Relaxed point defects in Mg2ZnSe2S (Cmc21)

Each is one defect in a periodic cell, named by the atoms that it adds and removes. Nearby atoms may have rearranged, and its site needn't be the most stable one. Unless it was free, the lattice is the bulk crystal's, which may come from another functional.

One Zn vacancy (Mg24S12Se24Zn11), relaxed in r2SCAN:
71
Lattice="12.3349 0 0 12.3349 0 13.1498 -6.1675 -10.5942 -6.5749" pbc="T T T"
Mg -1.837 -8.126 -3.382
Mg 1.837 -8.126 -3.382
Se -2.012 -5.773 -2.562
Se 2.012 -5.773 -2.562
S 0 -9.48 -2.513
Se 4.958 -9.475 -2.499
Se 7.377 -9.475 -2.499
S 6.167 -5.959 -2.44
Zn 6.167 -5.873 -0.183
Zn 0 -9.524 -0.13
Zn 0 -2.478 -0.094
Mg 2.01 -5.826 0.017
Mg 10.325 -5.826 0.017
Mg 4.176 -2.284 -0.018
Mg 8.159 -2.284 -0.018
Mg 4.355 -9.402 0.066
Mg 7.98 -9.402 0.066
Se 2.038 -8.346 0.591
Se 10.297 -8.346 0.591
Se 1.955 -1.222 0.719
Se 10.38 -1.222 0.719
Se 4.184 -4.717 0.759
Se 8.151 -4.717 0.759
S 12.335 -4.658 0.802
S 6.167 -1.07 0.775
S 6.167 -8.019 0.883
Zn 6.167 -1.063 3.11
Mg 10.327 -8.333 3.201
Mg 14.342 -8.333 3.201
Zn 6.167 -8.058 3.214
Zn 12.335 -4.74 3.152
Mg 4.186 -4.693 3.317
Mg 8.149 -4.693 3.317
Mg 10.491 -1.301 3.283
Mg 14.179 -1.301 3.283
Se 4.21 -9.364 3.966
Se 8.125 -9.364 3.966
Se 10.336 -5.889 3.983
Se 14.334 -5.889 3.983
Se 4.162 -2.179 4.009
Se 8.173 -2.179 4.009
S 12.335 -9.475 4.059
S 6.167 -5.897 4.096
S 12.335 -2.632 4.129
Zn 12.335 -9.518 6.419
Mg 8.027 -9.335 6.541
Mg 16.643 -9.335 6.541
Zn 6.167 -6.053 6.452
Zn 12.335 -2.532 6.478
Mg 10.326 -5.847 6.561
Mg 14.344 -5.847 6.561
Mg 8.144 -2.29 6.591
Mg 16.526 -2.29 6.591
Se 10.326 -8.341 7.275
Se 14.344 -8.341 7.275
Se 8.131 -4.749 7.271
Se 16.539 -4.749 7.271
Se 10.392 -1.277 7.307
Se 14.278 -1.277 7.307
S 18.502 -8.121 7.364
S 12.335 -4.689 7.393
S 18.502 -1.062 7.382
Zn 12.335 -4.602 9.737
Zn 18.502 -1.058 9.751
Mg 16.64 -4.758 9.856
Mg 20.364 -4.758 9.856
Mg 10.377 -1.242 9.874
Mg 14.293 -1.242 9.874
Se 16.528 -2.268 10.565
Se 20.477 -2.268 10.565
S 12.335 -2.476 10.695
